CoAu2Zn5 (I4/mmm)

The starting structure is a guess, made by putting other elements into a known structure and scaling its cell.

How was it computed?
The geometry is from r2SCAN (our DFT code, 500 eV cutoff) under symmetry constraints. Single-point runs followed with the hybrid HSE06 (our DFT code). Values from PBEsol (our DFT code) and the machine-learned potential PET-OMat-S follow a separate relaxation.

Computing times, on virtual CPUs of a shared AMD EPYC server
Method | k-points | One run
r2SCAN (our DFT code) | 10×10×10 | 86 s on 1 CPU
r2SCAN (VASP) | 10×10×10 | not given
PBEsol (our DFT code) | 10×10×10 | 57 s on 1 CPU
r2SCAN+rVV10 (our DFT code) | 10×10×10 | 61 s on 1 CPU
HSE06 (our DFT code) | 10×10×10 | 45 s on 16 CPUs
HSEsol (our DFT code) | 10×10×10 | 40 s on 16 CPUs
PET-OMat-S | n/a | under 1 s on 1 CPU
One run is the wall time to compute the 8-atom cell from scratch, at fixed geometry with those k-points, plus any analysis of its bands, orbitals and charges, which differs between methods.

The properties listed below are for a state with no moment on Co. HSE06 tends to make a metal's bands too wide and its moments too large, so a GGA is often nearer to measurement. The density of states is a broadened average over interpolated bands, and can be 20% or more from the value at the Fermi level itself.

Where are the atoms?
The crystal is tetragonal (I4/mmm). Its primitive cell in POSCAR format:
CoAu2Zn5
1.0
0 -3.957 0
-3.957 0 0
1.9785 -1.9785 -7.2316
Co Zn Au
1 5 2
Direct
0 0 0
0.5 0.5 0
0.6126 0.8874 0.7748
0.3874 0.1126 0.2252
0.1126 0.3874 0.7748
0.8874 0.6126 0.2252
0.2356 0.7644 0.5287
0.7644 0.2356 0.4713

What is known of its stability?
At 0 K, PBEsol finds no imaginary vibration at the zone centre.

What does the calculation predict?
Property | r2SCAN | HSE06 | PBEsol | PET-OMat-S
Formation energy (eV/atom) | −0.075 | n/a | −0.117 | −0.116
Volume per atom (Å³) | 14.15 | n/a | 13.92 | 14.75
Bulk modulus (GPa) | n/a | n/a | 140 | 111
Density of states at E_F (states/eV per atom) | 0.35 | 0.26 | 0.37 | n/a
Shear modulus (GPa) | n/a | n/a | 42 | 32
Debye temperature from elasticity (K) | n/a | n/a | 264 | 233
Highest phonon at Γ (cm⁻¹) | n/a | n/a | 213 | 196

It has no band gap in r2SCAN. It has none in HSE06 or HSEsol either.